Relaxed surfaces of Ta4GaC2 (Cmcm)

Miller indices refer to the conventional cell with roughly a = 3.3 Å, b = 10.6 Å, c = 11.2 Å. A slab's termination, or an adsorbate's site, needn't be the most stable one. Unless it was free, the lattice is the bulk crystal's, which may come from another functional.

A (130) slab (16 C, 8 Ga and 32 Ta atoms), relaxed in r2SCAN:
56
Lattice="7.2071 0 0 0 11.1043 0 0 0 23.5951" pbc="T T F"
Ga 6.879 8.328 7.162
Ta 2.213 8.328 7.767
Ta 4.769 6.783 7.908
Ta 4.769 9.873 7.908
C 2.649 6.221 7.966
C 2.649 10.436 7.966
C 5.538 0.716 8.31
C 5.538 4.836 8.31
Ga 1.31 2.776 8.399
Ta 0.458 5.623 8.367
Ta 0.458 11.033 8.367
Ta 3.455 1.214 8.703
Ta 3.455 4.339 8.703
Ta 5.963 2.776 8.821
Ta 0.025 8.328 9.919
Ga 4.666 8.328 9.945
Ta 2.563 6.749 10.176
Ta 2.563 9.908 10.176
C 0.434 6.24 10.425
C 0.434 10.416 10.425
Ta 5.464 5.595 10.627
Ta 5.464 11.061 10.627
C 3.307 0.711 10.81
C 3.307 4.841 10.81
Ta 1.196 1.244 11.077
Ta 3.753 2.776 11.15
Ta 1.196 4.308 11.077
Ga 6.305 2.776 11.32
Ga 2.434 8.328 12.275
Ta 4.985 8.328 12.445
Ta 0.335 6.796 12.518
Ta 0.335 9.86 12.518
C 5.432 6.263 12.785
C 5.432 10.393 12.785
Ta 3.275 0.043 12.968
Ta 3.275 5.509 12.968
C 1.098 0.688 13.17
C 1.098 4.864 13.17
Ta 6.176 1.197 13.419
Ta 6.176 4.356 13.419
Ta 1.506 2.776 13.676
Ga 4.073 2.776 13.65
Ta 2.775 8.328 14.774
Ta 5.284 6.766 14.892
Ta 5.284 9.891 14.892
Ta 1.074 0.071 15.228
Ta 1.074 5.481 15.228
Ga 0.222 8.328 15.196
C 3.201 6.269 15.285
C 3.201 10.388 15.285
C 6.089 0.669 15.629
C 6.089 4.883 15.629
Ta 3.97 1.231 15.687
Ta 3.97 4.321 15.687
Ta 6.525 2.776 15.828
Ga 1.86 2.776 16.434
